Relaxed structures from a DFT study of Te on Si's site at the antiphase boundary on (110) in SiC (F-43m)

They can include metastable forms and reference structures, such as a clean host or a free molecule. Learned potentials proposed many of the starting structures, and made any amorphous part.

A guest at one site (C176Si175Te), relaxed in r2SCAN:
352
Lattice="6.1609 -8.7129 0 6.1609 8.7129 0 0 0 34.0665" pbc="T T T"
Si 7.701 -6.327 0.648
Si 4.62 -6.328 0.66
C 6.162 -5.239 0.669
Si 1.54 -1.973 0.657
Si 4.621 -1.972 0.657
Si 7.701 -1.97 0.661
Si 10.781 -1.972 0.657
C 3.081 -0.883 0.663
C 6.16 -0.882 0.671
C 9.242 -0.881 0.672
Si 4.621 2.385 0.66
Si 7.701 2.384 0.662
C 3.08 3.474 0.669
C 6.161 3.473 0.669
C 9.242 3.473 0.669
C 6.161 7.83 0.663
Si 6.159 -8.504 2.198
Si 3.08 -4.15 2.209
Si 6.161 -4.146 2.206
Si 9.241 -4.146 2.206
C 4.622 -3.063 2.193
C 7.701 -3.058 2.199
Si 3.082 0.209 2.198
Si 6.162 0.211 2.212
Si 9.241 0.211 2.212
C 1.54 1.298 2.181
C 4.62 1.299 2.198
C 7.701 1.298 2.199
C 10.782 1.299 2.198
Si 6.161 4.563 2.21
C 4.619 5.65 2.193
C 7.701 5.65 2.191
Si 4.617 -6.325 3.729
Si 7.701 -6.313 3.689
Si 1.54 -1.977 3.718
Si 4.623 -1.973 3.718
Si 7.701 -1.964 3.729
Si 10.779 -1.973 3.718
C 3.085 -0.894 3.739
Si 4.625 2.388 3.729
Si 7.701 2.386 3.732
C 6.157 7.819 3.739
C 6.161 -5.238 3.771
C 6.16 -0.881 3.768
C 9.243 -0.881 3.768
C 3.08 3.475 3.771
C 6.161 3.474 3.767
C 9.241 3.474 3.767
C 1.54 1.211 5.131
C 4.614 -3.052 5.239
C 7.701 1.298 5.25
C 4.628 5.661 5.239
C 7.701 5.657 5.237
Si 6.124 -8.545 5.289
Si 3.075 -4.139 5.317
Si 6.15 -4.11 5.298
Si 9.253 -4.109 5.297
C 7.701 -3.056 5.25
Si 3.117 0.167 5.289
Si 6.165 0.211 5.326
Si 9.238 0.211 5.326
C 4.618 1.302 5.251
C 10.784 1.302 5.251
Si 6.166 4.574 5.317
Si 4.565 -6.34 6.786
Si 1.54 -1.987 6.772
Si 4.618 -1.978 6.775
Si 7.701 -1.971 6.782
Si 10.784 -1.978 6.775
Si 4.677 2.373 6.786
Si 7.701 2.376 6.782
Te 7.702 -6.461 6.918
C 6.044 -5.14 6.924
C 3.08 -0.885 6.88
C 6.158 -0.883 6.907
C 9.244 -0.883 6.907
C 6.178 3.485 6.902
C 9.225 3.485 6.902
C 3.198 3.574 6.924
C 6.161 7.828 6.88
C 6.141 -4.518 8.401
C 3.12 -0.225 8.359
C 6.162 -0.2 8.396
C 9.24 -0.2 8.396
C 3.1 4.195 8.401
C 6.163 4.159 8.395
C 9.24 4.159 8.395
C 6.121 8.487 8.359
Si 4.593 -3.431 8.547
Si 7.701 -3.436 8.543
Si 4.627 0.892 8.536
Si 7.701 0.892 8.536
Si 10.775 0.892 8.536
Si 7.701 5.246 8.543
Si 4.648 5.282 8.547
Si 1.54 0.525 8.99
Si 6.154 -5.643 9.995
Si 3.038 -1.287 10.011
Si 6.153 -1.299 9.992
Si 9.249 -1.299 9.992
Si 3.087 3.07 9.995
Si 6.161 3.056 9.987
Si 9.241 3.056 9.987
Si 6.203 7.426 10.011
C 4.61 -2.376 10.072
C 7.701 -2.376 10.062
C 1.54 2.024 10.064
C 4.616 1.969 10.056
C 7.701 1.974 10.054
C 10.786 1.969 10.056
C 4.631 6.337 10.072
C 7.701 6.288 10.067
C 6.158 -4.56 11.542
C 6.163 -0.203 11.535
C 9.239 -0.203 11.535
C 6.156 4.143 11.541
C 9.246 4.143 11.541
C 3.083 4.152 11.542
Si 4.618 -3.477 11.584
Si 7.701 -3.478 11.575
C 3.103 -0.208 11.571
Si 1.54 0.854 11.562
Si 4.622 0.876 11.591
Si 7.701 0.881 11.573
Si 10.78 0.876 11.591
Si 4.623 5.236 11.584
Si 7.701 5.22 11.58
C 6.139 8.505 11.571
Si 6.164 -5.661 13.093
C 4.622 -2.392 13.112
C 7.701 -2.387 13.105
Si 3.088 -1.301 13.105
Si 6.158 -1.3 13.09
Si 9.244 -1.3 13.09
C 1.54 1.961 13.108
C 4.62 1.971 13.11
C 7.701 1.97 13.105
C 10.781 1.971 13.11
Si 3.077 3.052 13.093
Si 6.157 3.056 13.095
Si 9.245 3.056 13.095
C 4.619 6.321 13.112
C 7.701 6.324 13.107
Si 6.153 7.412 13.105
C 6.163 -4.567 14.635
Si 4.622 -3.48 14.641
Si 7.701 -3.478 14.641
C 3.078 -0.211 14.645
C 6.16 -0.209 14.632
C 9.242 -0.209 14.632
Si 1.54 0.879 14.645
Si 4.617 0.878 14.64
Si 7.701 0.879 14.639
Si 10.785 0.878 14.64
C 3.078 4.146 14.635
C 6.162 4.147 14.636
C 9.24 4.147 14.636
Si 4.619 5.232 14.641
Si 7.701 5.237 14.643
C 6.163 8.502 14.645
Si 6.163 -5.657 16.177
C 4.62 -2.389 16.178
C 7.701 -2.387 16.176
Si 3.078 -1.3 16.181
Si 6.16 -1.3 16.175
Si 9.242 -1.3 16.175
C 1.54 1.968 16.182
C 4.62 1.968 16.177
C 7.701 1.968 16.176
C 10.782 1.968 16.177
Si 3.078 3.056 16.177
Si 6.161 3.056 16.177
Si 9.241 3.056 16.177
C 4.621 6.324 16.178
C 7.701 6.323 16.18
Si 6.163 7.413 16.181
C 6.161 -4.565 17.721
Si 4.621 -3.476 17.712
Si 7.701 -3.476 17.711
C 3.081 -0.209 17.724
C 6.161 -0.209 17.719
C 9.242 -0.209 17.719
Si 1.54 0.879 17.713
Si 4.62 0.88 17.712
Si 7.701 0.88 17.71
Si 10.782 0.88 17.712
C 3.08 4.148 17.721
C 6.16 4.147 17.721
C 9.242 4.147 17.721
Si 4.62 5.237 17.712
Si 7.701 5.235 17.712
C 6.161 8.503 17.724
C 4.621 -2.388 19.247
C 7.701 -2.387 19.245
C 1.54 1.969 19.248
C 4.62 1.969 19.247
C 7.701 1.969 19.245
C 10.782 1.969 19.247
C 4.621 6.325 19.247
C 7.701 6.325 19.247
Si 6.161 -5.657 19.261
Si 3.08 -1.3 19.263
Si 6.161 -1.3 19.26
Si 9.242 -1.3 19.26
Si 3.08 3.056 19.261
Si 6.16 3.056 19.261
Si 9.242 3.056 19.261
Si 6.161 7.412 19.263
C 6.161 -4.563 20.814
Si 4.621 -3.476 20.776
Si 7.701 -3.476 20.775
C 3.08 -0.206 20.815
C 6.161 -0.206 20.813
C 9.241 -0.206 20.813
Si 1.54 0.88 20.777
Si 4.62 0.88 20.776
Si 7.701 0.88 20.775
Si 10.782 0.88 20.776
C 6.161 4.15 20.814
C 9.241 4.15 20.814
C 3.08 4.15 20.814
Si 4.621 5.237 20.776
Si 7.701 5.236 20.776
C 6.161 8.506 20.815
C 4.621 -2.384 22.29
C 7.701 -2.384 22.289
C 1.54 1.973 22.29
C 4.621 1.973 22.29
C 7.701 1.972 22.289
C 10.782 1.973 22.29
C 4.621 6.329 22.29
C 7.701 6.329 22.29
Si 6.161 -5.659 22.362
Si 3.08 -1.303 22.362
Si 6.161 -1.303 22.362
Si 9.241 -1.303 22.362
Si 3.08 3.054 22.362
Si 6.161 3.054 22.362
Si 9.241 3.054 22.362
Si 6.161 7.41 22.363
Si 4.621 -3.466 23.811
Si 7.701 -3.465 23.81
Si 1.54 0.891 23.811
Si 4.62 0.891 23.811
Si 7.701 0.891 23.81
Si 10.782 0.891 23.811
Si 4.621 5.247 23.811
Si 7.701 5.247 23.811
C 6.161 -4.558 23.943
C 3.08 -0.202 23.943
C 6.161 -0.202 23.943
C 9.241 -0.202 23.943
C 3.08 4.155 23.943
C 6.161 4.154 23.943
C 9.241 4.154 23.943
C 6.161 8.511 23.943
C 6.161 -5.246 25.428
C 3.08 -0.889 25.428
C 6.161 -0.889 25.428
C 9.241 -0.889 25.428
C 3.08 3.467 25.428
C 6.161 3.467 25.428
C 9.241 3.467 25.428
C 6.161 7.823 25.428
Si 4.621 -6.34 25.555
Si 7.701 -6.339 25.555
Si 1.54 -1.983 25.555
Si 4.621 -1.983 25.555
Si 7.701 -1.983 25.555
Si 10.782 -1.983 25.555
Si 4.621 2.373 25.555
Si 7.701 2.373 25.555
Si 6.161 -8.502 27.003
Si 3.08 -4.146 27.004
Si 6.161 -4.145 27.004
Si 9.241 -4.145 27.004
Si 3.08 0.211 27.003
Si 6.161 0.211 27.004
Si 9.241 0.211 27.004
Si 6.161 4.567 27.004
C 4.621 -3.065 27.081
C 7.701 -3.064 27.081
C 1.54 1.292 27.08
C 4.621 1.292 27.081
C 7.701 1.292 27.081
C 10.782 1.292 27.081
C 4.621 5.648 27.081
C 7.701 5.648 27.08
Si 4.621 -6.328 28.59
Si 7.701 -6.328 28.589
C 6.161 -5.242 28.557
Si 1.54 -1.972 28.589
Si 4.621 -1.972 28.59
Si 7.701 -1.972 28.59
Si 10.782 -1.972 28.59
C 3.08 -0.886 28.556
C 6.161 -0.885 28.557
C 9.241 -0.885 28.557
Si 4.621 2.384 28.59
Si 7.701 2.384 28.59
C 3.08 3.471 28.557
C 6.161 3.471 28.557
C 9.241 3.471 28.557
C 6.161 7.827 28.556
Si 6.161 -8.505 30.103
Si 3.08 -4.149 30.105
Si 6.161 -4.148 30.105
Si 9.241 -4.148 30.105
C 4.621 -3.061 30.124
C 7.701 -3.061 30.125
Si 3.08 0.208 30.103
Si 6.161 0.208 30.105
Si 9.241 0.208 30.106
C 1.54 1.296 30.122
C 4.62 1.295 30.124
C 7.701 1.295 30.125
C 10.782 1.295 30.124
Si 6.161 4.564 30.105
C 4.621 5.652 30.124
C 7.701 5.651 30.123
C 6.161 -5.239 31.65
C 3.08 -0.884 31.647
C 3.08 3.473 31.65
C 6.161 7.829 31.647
Si 4.621 -6.329 31.655
Si 7.701 -6.328 31.651
Si 1.54 -1.973 31.653
Si 4.621 -1.972 31.653
Si 7.701 -1.972 31.655
Si 10.782 -1.972 31.653
C 6.161 -0.883 31.651
C 9.241 -0.883 31.651
Si 4.621 2.384 31.655
Si 7.701 2.384 31.655
C 6.161 3.473 31.65
C 9.241 3.473 31.65
Si 6.161 -8.506 33.185
Si 3.08 -4.149 33.19
Si 6.161 -4.148 33.189
Si 9.241 -4.148 33.189
C 4.621 -3.061 33.192
C 7.701 -3.06 33.195
Si 3.081 0.207 33.186
Si 6.161 0.208 33.191
Si 9.241 0.208 33.191
C 1.54 1.295 33.187
C 4.62 1.296 33.193
C 7.701 1.296 33.194
C 10.782 1.296 33.193
Si 6.161 4.564 33.19
C 4.621 5.652 33.192
C 7.701 5.652 33.191

A guest at one site (C176Si175Te), relaxed in r2SCAN:
352
Lattice="6.1609 -8.7129 0 6.1609 8.7129 0 0 0 34.0665" pbc="T T T"
Si 7.701 -6.314 0.649
Si 4.621 -6.314 0.663
C 6.162 -5.225 0.673
Si 1.54 -1.96 0.663
Si 4.621 -1.959 0.661
Si 7.701 -1.956 0.663
Si 10.781 -1.959 0.661
C 3.081 -0.87 0.671
C 6.16 -0.867 0.674
C 9.242 -0.867 0.674
Si 4.621 2.399 0.663
Si 7.701 2.398 0.665
C 3.079 3.488 0.673
C 6.161 3.487 0.673
C 9.242 3.487 0.673
C 6.161 7.843 0.671
Si 6.158 -8.487 2.209
Si 3.081 -4.133 2.215
Si 6.162 -4.126 2.211
Si 9.24 -4.126 2.211
C 4.623 -3.048 2.194
C 7.701 -3.041 2.199
Si 3.083 0.226 2.209
Si 6.161 0.229 2.216
Si 9.241 0.229 2.216
C 1.54 1.31 2.179
C 4.619 1.315 2.2
C 7.701 1.314 2.201
C 10.783 1.315 2.2
Si 6.161 4.58 2.215
C 4.619 5.665 2.194
C 7.701 5.665 2.196
Si 4.619 -6.312 3.731
Si 7.701 -6.299 3.677
Si 1.54 -1.966 3.726
Si 4.622 -1.958 3.717
Si 10.781 -1.958 3.717
Si 7.701 -1.946 3.725
Si 4.622 2.401 3.731
Si 7.701 2.4 3.734
C 6.163 -5.219 3.779
C 3.085 -0.88 3.753
C 6.158 -0.863 3.769
C 9.244 -0.863 3.769
C 3.078 3.494 3.779
C 6.16 3.489 3.771
C 9.242 3.489 3.771
C 6.156 7.833 3.753
C 1.54 1.204 5.103
C 4.605 -3.03 5.236
C 7.701 -3.031 5.244
C 4.617 1.316 5.248
C 7.701 1.312 5.25
C 10.785 1.316 5.248
C 4.636 5.682 5.236
C 7.701 5.667 5.243
Si 6.12 -8.523 5.303
Si 3.076 -4.122 5.32
Si 6.147 -4.069 5.293
Si 9.255 -4.069 5.293
Si 3.121 0.19 5.303
Si 6.164 0.232 5.325
Si 9.238 0.232 5.325
Si 6.165 4.591 5.32
Te 7.701 -6.442 6.841
Si 4.581 -6.339 6.785
Si 1.54 -1.992 6.779
Si 4.621 -1.98 6.78
Si 7.701 -1.965 6.778
Si 10.781 -1.98 6.78
Si 4.66 2.374 6.785
Si 7.701 2.382 6.781
C 6.047 -5.103 6.917
C 3.074 -0.887 6.909
C 6.157 -0.876 6.904
C 9.245 -0.876 6.904
C 6.172 3.488 6.906
C 9.23 3.488 6.906
C 3.194 3.609 6.917
C 6.167 7.826 6.909
C 6.153 -4.53 8.413
C 3.092 -0.241 8.414
C 6.156 -0.204 8.398
C 9.246 -0.204 8.398
C 3.089 4.183 8.413
C 6.161 4.153 8.403
C 9.241 4.153 8.403
C 6.15 8.472 8.414
Si 4.604 -3.447 8.535
Si 7.701 -3.427 8.531
Si 4.617 0.893 8.53
Si 7.701 0.894 8.524
Si 10.785 0.893 8.53
Si 7.701 5.249 8.529
Si 4.637 5.266 8.535
Si 1.54 0.724 8.715
Si 6.145 -5.676 9.983
Si 3.09 -1.349 10.01
Si 6.161 -1.307 9.983
Si 9.241 -1.307 9.983
Si 3.096 3.037 9.983
Si 6.164 3.041 9.98
Si 9.239 3.041 9.98
Si 6.151 7.364 10.01
C 4.63 -2.397 10.069
C 7.701 -2.383 10.064
C 1.54 1.958 10.068
C 4.623 1.959 10.057
C 7.701 1.963 10.055
C 10.779 1.959 10.057
C 4.612 6.316 10.069
C 7.701 6.308 10.067
C 6.165 -4.578 11.53
C 3.08 -0.22 11.537
C 6.16 -0.214 11.534
C 9.242 -0.214 11.534
C 3.076 4.134 11.53
C 6.158 4.135 11.534
C 9.244 4.135 11.534
C 6.161 8.492 11.537
Si 4.624 -3.491 11.576
Si 7.701 -3.484 11.569
Si 1.54 0.867 11.599
Si 4.622 0.872 11.572
Si 7.701 0.875 11.569
Si 10.78 0.872 11.572
Si 4.618 5.222 11.576
Si 7.701 5.219 11.577
Si 6.16 -5.668 13.087
C 4.623 -2.4 13.104
C 7.701 -2.398 13.101
Si 3.081 -1.318 13.091
Si 6.162 -1.311 13.085
Si 9.241 -1.311 13.085
C 1.54 1.96 13.111
C 4.619 1.958 13.103
C 7.701 1.959 13.102
C 10.783 1.958 13.103
Si 3.081 3.044 13.087
Si 6.16 3.043 13.087
Si 9.242 3.043 13.087
C 4.619 6.313 13.104
C 7.701 6.312 13.105
Si 6.16 7.395 13.091
C 6.161 -4.574 14.628
Si 4.621 -3.485 14.639
Si 7.701 -3.484 14.636
C 3.081 -0.219 14.63
C 6.161 -0.218 14.628
C 9.241 -0.218 14.628
Si 1.54 0.869 14.643
Si 4.621 0.871 14.637
Si 7.701 0.872 14.636
Si 10.782 0.871 14.637
C 3.08 4.139 14.628
C 6.16 4.138 14.629
C 9.242 4.138 14.629
Si 4.62 5.228 14.639
Si 7.701 5.226 14.639
C 6.161 8.494 14.63
Si 6.161 -5.663 16.172
C 4.621 -2.395 16.173
C 7.701 -2.395 16.171
Si 3.081 -1.308 16.174
Si 6.161 -1.306 16.172
Si 9.241 -1.306 16.172
C 1.54 1.961 16.173
C 4.62 1.961 16.172
C 7.701 1.962 16.172
C 10.782 1.961 16.172
Si 3.081 3.05 16.172
Si 6.161 3.049 16.173
Si 9.242 3.049 16.173
C 4.62 6.318 16.173
C 7.701 6.317 16.173
Si 6.161 7.405 16.174
C 6.161 -4.571 17.715
Si 4.621 -3.481 17.709
Si 7.701 -3.481 17.708
C 3.08 -0.214 17.715
C 6.161 -0.214 17.715
C 9.241 -0.214 17.715
Si 1.54 0.875 17.71
Si 4.621 0.875 17.709
Si 7.701 0.875 17.709
Si 10.782 0.875 17.709
C 3.08 4.142 17.715
C 6.161 4.142 17.715
C 9.242 4.142 17.715
Si 4.621 5.231 17.709
Si 7.701 5.231 17.71
C 6.161 8.499 17.715
C 4.621 -2.391 19.242
C 7.701 -2.391 19.241
C 1.54 1.965 19.242
C 4.621 1.965 19.241
C 7.701 1.965 19.241
C 10.782 1.965 19.241
C 4.621 6.322 19.242
C 7.701 6.322 19.242
Si 6.161 -5.66 19.258
Si 3.08 -1.304 19.259
Si 6.161 -1.303 19.258
Si 9.241 -1.303 19.258
Si 3.08 3.053 19.258
Si 6.161 3.053 19.259
Si 9.241 3.053 19.259
Si 6.161 7.409 19.259
C 6.161 -4.565 20.809
Si 4.621 -3.478 20.775
Si 7.701 -3.478 20.774
C 3.08 -0.208 20.81
C 6.161 -0.208 20.809
C 9.241 -0.208 20.809
Si 1.54 0.878 20.775
Si 4.621 0.878 20.774
Si 7.701 0.878 20.774
Si 10.782 0.878 20.774
C 3.08 4.148 20.809
C 6.161 4.148 20.81
C 9.241 4.148 20.81
Si 4.621 5.235 20.775
Si 7.701 5.235 20.775
C 6.161 8.504 20.81
C 4.621 -2.385 22.286
C 7.701 -2.384 22.286
C 1.54 1.972 22.286
C 4.621 1.972 22.286
C 7.701 1.972 22.286
C 10.782 1.972 22.286
C 4.621 6.328 22.286
C 7.701 6.328 22.286
Si 6.161 -5.659 22.361
Si 3.08 -1.303 22.361
Si 6.161 -1.303 22.361
Si 9.241 -1.303 22.361
Si 3.08 3.054 22.361
Si 6.161 3.053 22.361
Si 9.241 3.053 22.361
Si 6.161 7.41 22.361
Si 4.621 -3.464 23.811
Si 7.701 -3.464 23.811
Si 1.54 0.892 23.811
Si 4.621 0.892 23.811
Si 7.701 0.893 23.811
Si 10.782 0.893 23.811
Si 4.621 5.249 23.811
Si 7.701 5.249 23.811
C 6.161 -4.557 23.94
C 3.08 -0.201 23.94
C 6.161 -0.201 23.94
C 9.241 -0.201 23.94
C 3.08 4.156 23.94
C 6.161 4.155 23.94
C 9.241 4.155 23.94
C 6.161 8.512 23.94
C 6.161 -5.243 25.427
C 3.08 -0.886 25.427
C 6.161 -0.886 25.427
C 9.241 -0.886 25.427
C 3.08 3.47 25.427
C 6.161 3.47 25.427
C 9.241 3.47 25.427
C 6.161 7.827 25.427
Si 4.621 -6.336 25.556
Si 7.701 -6.336 25.556
Si 1.54 -1.98 25.556
Si 4.621 -1.98 25.556
Si 7.701 -1.98 25.556
Si 10.782 -1.98 25.556
Si 4.621 2.377 25.556
Si 7.701 2.377 25.556
Si 6.161 -8.497 27.006
Si 3.08 -4.141 27.006
Si 6.161 -4.141 27.006
Si 9.241 -4.141 27.006
Si 3.08 0.216 27.006
Si 6.161 0.216 27.006
Si 9.241 0.216 27.006
Si 6.161 4.572 27.006
C 4.621 -3.059 27.081
C 7.701 -3.059 27.081
C 1.54 1.297 27.08
C 4.621 1.297 27.081
C 7.701 1.297 27.081
C 10.782 1.297 27.081
C 4.621 5.654 27.081
C 7.701 5.654 27.081
Si 4.621 -6.322 28.593
Si 7.701 -6.322 28.592
C 6.161 -5.235 28.557
Si 1.54 -1.966 28.593
Si 4.621 -1.965 28.592
Si 7.701 -1.965 28.593
Si 10.782 -1.965 28.592
C 3.08 -0.879 28.557
C 6.161 -0.879 28.558
C 9.241 -0.879 28.558
Si 4.621 2.391 28.593
Si 7.701 2.391 28.593
C 3.08 3.478 28.557
C 6.161 3.478 28.558
C 9.241 3.478 28.558
C 6.161 7.834 28.557
Si 6.161 -8.497 30.108
Si 3.08 -4.14 30.109
Si 6.161 -4.14 30.108
Si 9.241 -4.14 30.108
C 4.621 -3.053 30.125
C 7.701 -3.052 30.126
Si 3.08 0.216 30.108
Si 6.161 0.217 30.109
Si 9.241 0.217 30.109
C 1.54 1.304 30.124
C 4.62 1.304 30.126
C 7.701 1.304 30.126
C 10.782 1.304 30.126
Si 6.161 4.573 30.109
C 4.621 5.66 30.125
C 7.701 5.66 30.126
Si 4.621 -6.318 31.658
Si 7.701 -6.318 31.654
C 6.161 -5.229 31.652
Si 1.54 -1.963 31.658
Si 4.621 -1.962 31.657
Si 7.701 -1.961 31.658
Si 10.782 -1.962 31.657
C 3.08 -0.873 31.651
C 6.161 -0.873 31.653
C 9.242 -0.873 31.653
Si 4.621 2.395 31.658
Si 7.701 2.394 31.659
C 3.08 3.484 31.652
C 6.161 3.483 31.653
C 9.241 3.483 31.653
C 6.161 7.839 31.651
Si 6.16 -8.494 33.193
Si 3.08 -4.137 33.195
Si 6.161 -4.135 33.194
Si 9.241 -4.135 33.194
C 4.621 -3.049 33.194
C 7.701 -3.047 33.196
Si 3.081 0.219 33.193
Si 6.161 0.22 33.195
Si 9.241 0.22 33.195
C 1.54 1.306 33.189
C 4.62 1.308 33.196
C 7.701 1.308 33.196
C 10.782 1.308 33.196
Si 6.161 4.576 33.195
C 4.621 5.664 33.194
C 7.701 5.664 33.195
